Relaxed surfaces of SiCu4 (P213)

Miller indices refer to the conventional cell with roughly a = 6.1 Å. A slab's termination, or an adsorbate's site, needn't be the most stable one. Unless it was free, the lattice is the bulk crystal's, which may come from another functional.

A (110) slab with C added as an adsorbate (1 C, 32 Cu and 8 Si atoms), relaxed in RPBE with the first 24 atoms held:
41
Lattice="6.3017 0 0 0 8.912 0 0 0 22.3651" pbc="T T F"
Cu 4.954 2.527 6.018
Cu 3.005 4.276 6.105
Cu 3.702 6.725 6.089
Si 4.357 0.107 6.185
Cu 2.621 1.716 6.466
Si 5.286 4.937 6.468
Cu 0.217 0.867 7.024
Cu 1.283 5.868 6.976
Cu 0.808 3.379 7.185
Cu 5.603 7.407 7.627
Cu 2.289 8.249 7.592
Cu 3.952 3.357 8.205
Cu 3.407 5.968 8.516
Cu 4.357 0.705 8.556
Si 1.938 1.719 8.731
Cu 5.826 5.039 8.815
Si 1.174 6.693 9.3
Cu 0.393 0.013 9.401
Cu 5.999 2.574 9.553
Cu 1.852 4.078 9.573
Cu 5.002 7.062 10.292
Cu 2.848 8.566 10.312
Cu 3.544 2.215 10.464
Si 4.325 4.447 10.565
Cu 2.677 6.1 11.048
Si 5.098 0.474 11.092
Cu 0.261 5.199 11.336
Cu 1.179 1.615 11.482
Cu 0.816 7.788 11.669
Cu 5.246 2.935 12.224
Cu 2.545 3.714 12.293
Cu 4.106 7.71 12.66
Cu 3.452 1.211 12.795
Cu 4.453 5.292 12.919
Cu 5.946 0.514 13.386
C 0.386 2.423 13.375
Si 2.182 6.067 13.407
Cu 0.509 4.355 13.729
Cu 6.243 6.832 13.785
Cu 1.978 8.398 13.912
Si 1.796 1.852 14.335

A (110) slab with C added as an adsorbate (1 C, 32 Cu and 8 Si atoms), relaxed in RPBE with the first 24 atoms held:
41
Lattice="6.3017 0 0 0 8.912 0 0 0 22.3651" pbc="T T F"
Cu 4.954 2.527 6.018
Cu 3.005 4.276 6.105
Cu 3.702 6.725 6.089
Si 4.357 0.107 6.185
Cu 2.621 1.716 6.466
Si 5.286 4.937 6.468
Cu 0.217 0.867 7.024
Cu 1.283 5.868 6.976
Cu 0.808 3.379 7.185
Cu 5.603 7.407 7.627
Cu 2.289 8.249 7.592
Cu 3.952 3.357 8.205
Cu 3.407 5.968 8.516
Cu 4.357 0.705 8.556
Si 1.938 1.719 8.731
Cu 5.826 5.039 8.815
Si 1.174 6.693 9.3
Cu 0.393 0.013 9.401
Cu 5.999 2.574 9.553
Cu 1.852 4.078 9.573
Cu 5.002 7.062 10.292
Cu 2.848 8.566 10.312
Cu 3.544 2.215 10.464
Si 4.325 4.447 10.565
Cu 2.689 6.107 11.018
Si 5.076 0.511 11.183
Cu 1.168 1.593 11.328
Cu 0.257 5.176 11.325
Cu 0.858 7.76 11.674
Cu 2.442 3.748 12.213
Cu 5.276 2.839 12.309
Cu 4.035 7.735 12.623
Cu 3.185 1.194 12.919
Cu 4.398 5.262 12.868
Si 2.099 5.925 13.326
Cu 6.048 0.415 13.371
Si 1.025 2.458 13.679
Cu 0.279 4.517 13.808
Cu 6.124 6.861 13.756
C 1.615 0.888 14.231
Cu 2.045 8.019 14.187

A (110) slab (32 Cu and 8 Si atoms), relaxed in RPBE with the first 24 atoms held:
40
Lattice="6.3017 0 0 0 8.912 0 0 0 22.3651" pbc="T T F"
Cu 4.954 2.527 6.018
Cu 3.005 4.276 6.105
Cu 3.702 6.725 6.089
Si 4.357 0.107 6.185
Cu 2.621 1.716 6.466
Si 5.286 4.937 6.468
Cu 0.217 0.867 7.024
Cu 1.283 5.868 6.976
Cu 0.808 3.379 7.185
Cu 5.603 7.407 7.627
Cu 2.289 8.249 7.592
Cu 3.952 3.357 8.205
Cu 3.407 5.968 8.516
Cu 4.357 0.705 8.556
Si 1.938 1.719 8.731
Cu 5.826 5.039 8.815
Si 1.174 6.693 9.3
Cu 0.393 0.013 9.401
Cu 5.999 2.574 9.553
Cu 1.852 4.078 9.573
Cu 5.002 7.062 10.292
Cu 2.848 8.566 10.312
Cu 3.544 2.215 10.464
Si 4.325 4.447 10.565
Si 5.088 0.512 11.131
Cu 2.672 6.101 11.052
Cu 1.207 1.526 11.308
Cu 0.253 5.171 11.351
Cu 0.803 7.783 11.66
Cu 2.46 3.737 12.238
Cu 5.439 2.894 12.279
Cu 3.96 7.769 12.674
Cu 3.371 1.372 12.852
Cu 4.434 5.28 12.89
Cu 5.773 0.518 13.394
Si 2.148 6.21 13.404
Si 1.206 2.122 13.682
Cu 0.559 4.417 13.776
Cu 6.163 6.869 13.758
Cu 1.805 8.62 13.853

A (111) slab (32 Cu and 8 Si atoms), relaxed in RPBE with the first 19 atoms held:
40
Lattice="8.912 0 0 4.456 7.718 0 0 0 20.79" pbc="T T F"
Si 8.385 2.877 8.97
Si 11.14 5.823 8.97
Si 7.211 6.736 8.97
Cu 7.44 0.407 9.563
Cu 1.088 1.071 9.563
Cu 4.84 6.24 9.563
Cu 3.685 1.255 10.082
Cu 5.983 2.564 10.082
Cu 3.7 3.899 10.082
Cu 10.052 4.121 10.708
Cu 7.455 4.671 10.708
Cu 9.23 6.645 10.708
Cu 8.345 2.245 11.252
Cu 11.707 6.104 11.252
Cu 6.684 7.086 11.252
Si 0 0 11.748
Cu 6.3 0.698 11.943
Cu 1.91 1.913 11.943
Cu 5.157 5.107 11.943
Cu 9.16 1.427 7.238
Cu 5.567 6.79 7.238
Cu 12.008 7.22 7.238
Cu 2.759 0.999 7.609
Cu 6.667 1.89 7.609
Cu 3.942 4.829 7.609
Si 4.456 2.573 8.106
Cu 10.794 3.312 8.273
Cu 6.383 4.432 8.273
Cu 9.559 7.692 8.273
Cu 8.912 5.145 8.546
Cu 4.456 2.573 12.394
Si 3.933 0.227 12.747
Si 6.749 3.292 12.747
Si 2.686 4.199 12.747
Cu 9.227 3.716 13.114
Cu 7.517 5.587 13.114
Cu 9.992 6.132 13.114
Cu 8.254 1.369 13.604
Cu 12.511 6.464 13.604
Cu 5.971 7.603 13.604

A (111) slab (32 Cu and 8 Si atoms), relaxed in RPBE with the first 20 atoms held:
40
Lattice="8.912 0 0 4.456 7.718 0 0 0 20.79" pbc="T T F"
Cu 8.254 1.369 5.936
Cu 12.511 6.464 5.936
Cu 5.971 7.603 5.936
Cu 9.227 3.716 6.426
Cu 7.517 5.587 6.426
Cu 9.992 6.132 6.426
Si 3.933 0.227 6.793
Si 6.749 3.292 6.793
Si 2.686 4.199 6.793
Cu 4.456 2.573 7.146
Cu 6.3 0.698 7.597
Cu 1.91 1.913 7.597
Cu 5.157 5.107 7.597
Si 0 0 7.792
Cu 8.345 2.245 8.288
Cu 11.707 6.104 8.288
Cu 6.684 7.086 8.288
Cu 10.052 4.121 8.832
Cu 7.455 4.671 8.832
Cu 9.23 6.645 8.832
Cu 3.761 1.24 9.316
Cu 5.957 2.637 9.316
Cu 3.65 3.841 9.316
Cu 7.403 0.41 9.895
Cu 1.109 1.101 9.895
Cu 4.855 6.207 9.895
Si 8.357 2.926 10.614
Si 11.112 5.774 10.614
Si 7.267 6.736 10.614
Cu 8.912 5.145 11.033
Si 4.456 2.573 11.326
Cu 10.795 3.322 11.254
Cu 6.391 4.426 11.254
Cu 9.55 7.688 11.254
Cu 2.758 1.026 11.869
Cu 6.645 1.875 11.869
Cu 3.965 4.817 11.869
Cu 9.164 1.419 12.241
Cu 5.559 6.791 12.241
Cu 12.013 7.227 12.241

A (111) slab with C added as an adsorbate (1 C, 32 Cu and 8 Si atoms), relaxed in RPBE with the first 20 atoms held:
41
Lattice="8.912 0 0 4.456 7.718 0 0 0 20.79" pbc="T T F"
Cu 9.16 1.427 5.988
Cu 5.567 6.79 5.988
Cu 12.008 7.22 5.988
Cu 2.759 0.999 6.359
Cu 6.667 1.89 6.359
Cu 3.942 4.829 6.359
Si 4.456 2.573 6.856
Cu 10.794 3.312 7.023
Cu 6.383 4.432 7.023
Cu 9.559 7.692 7.023
Cu 8.912 5.145 7.296
Si 8.385 2.877 7.72
Si 11.14 5.823 7.72
Si 7.211 6.736 7.72
Cu 7.44 0.407 8.313
Cu 1.088 1.071 8.313
Cu 4.84 6.24 8.313
Cu 3.685 1.255 8.832
Cu 5.983 2.564 8.832
Cu 3.7 3.899 8.832
Cu 7.354 4.668 9.378
Cu 9.229 6.666 9.434
Cu 10.1 4.134 9.51
Cu 11.742 6.119 9.927
Cu 8.364 2.327 10.005
Cu 6.728 7.067 9.958
Si 0.027 0.046 10.454
Cu 6.27 0.714 10.823
Cu 1.948 1.871 10.815
Cu 5.124 5.105 10.845
Cu 4.34 2.428 11.102
Si 6.477 3.207 11.257
Si 2.883 4.265 11.478
Si 3.932 0.097 11.568
Cu 10.062 6.134 11.82
Cu 7.668 5.341 11.865
Cu 9.702 3.703 12.225
Cu 12.515 6.588 12.323
Cu 6.038 7.398 12.312
Cu 8.514 1.415 12.412
C 7.88 3.298 12.4

A (111) slab with C added as an adsorbate (1 C, 32 Cu and 8 Si atoms), relaxed in RPBE with the first 20 atoms held:
41
Lattice="8.912 0 0 4.456 7.718 0 0 0 20.79" pbc="T T F"
Cu 9.16 1.427 5.988
Cu 5.567 6.79 5.988
Cu 12.008 7.22 5.988
Cu 2.759 0.999 6.359
Cu 6.667 1.89 6.359
Cu 3.942 4.829 6.359
Si 4.456 2.573 6.856
Cu 10.794 3.312 7.023
Cu 6.383 4.432 7.023
Cu 9.559 7.692 7.023
Cu 8.912 5.145 7.296
Si 8.385 2.877 7.72
Si 11.14 5.823 7.72
Si 7.211 6.736 7.72
Cu 7.44 0.407 8.313
Cu 1.088 1.071 8.313
Cu 4.84 6.24 8.313
Cu 3.685 1.255 8.832
Cu 5.983 2.564 8.832
Cu 3.7 3.899 8.832
Cu 10.061 4.084 9.412
Cu 7.418 4.68 9.412
Cu 9.256 6.671 9.412
Cu 8.307 2.193 9.959
Cu 11.771 6.098 9.959
Cu 6.658 7.145 9.959
Si 0 0 10.704
Cu 6.271 0.74 10.76
Cu 1.961 1.917 10.76
Cu 5.135 5.061 10.76
Cu 4.456 2.573 11.092
Si 4.009 0.222 11.433
Si 6.715 3.36 11.432
Si 2.644 4.135 11.432
Cu 9.193 3.728 11.783
Cu 7.544 5.61 11.783
Cu 9.999 6.097 11.783
Cu 7.968 1.663 12.532
Cu 12.4 6.068 12.533
Cu 6.368 7.704 12.532
C 0 -0.001 12.619

A (111) slab (32 Cu and 8 Si atoms), relaxed in RPBE with the first 20 atoms held:
40
Lattice="8.912 0 0 4.456 7.718 0 0 0 20.79" pbc="T T F"
Cu 9.16 1.427 5.988
Cu 5.567 6.79 5.988
Cu 12.008 7.22 5.988
Cu 2.759 0.999 6.359
Cu 6.667 1.89 6.359
Cu 3.942 4.829 6.359
Si 4.456 2.573 6.856
Cu 10.794 3.312 7.023
Cu 6.383 4.432 7.023
Cu 9.559 7.692 7.023
Cu 8.912 5.145 7.296
Si 8.385 2.877 7.72
Si 11.14 5.823 7.72
Si 7.211 6.736 7.72
Cu 7.44 0.407 8.313
Cu 1.088 1.071 8.313
Cu 4.84 6.24 8.313
Cu 3.685 1.255 8.832
Cu 5.983 2.564 8.832
Cu 3.7 3.899 8.832
Cu 10.092 4.093 9.433
Cu 7.41 4.651 9.432
Cu 9.234 6.694 9.432
Cu 8.33 2.254 9.941
Cu 11.707 6.087 9.941
Cu 6.697 7.095 9.942
Si 8.911 0.001 10.413
Cu 6.257 0.755 10.869
Cu 1.981 1.923 10.871
Cu 5.13 5.037 10.87
Cu 4.457 2.57 11.193
Si 3.905 0.22 11.499
Si 6.769 3.27 11.5
Si 2.698 4.226 11.501
Cu 9.238 3.725 11.839
Cu 7.52 5.572 11.837
Cu 9.98 6.136 11.837
Cu 8.344 1.381 12.305
Cu 12.459 6.531 12.304
Cu 5.94 7.522 12.305
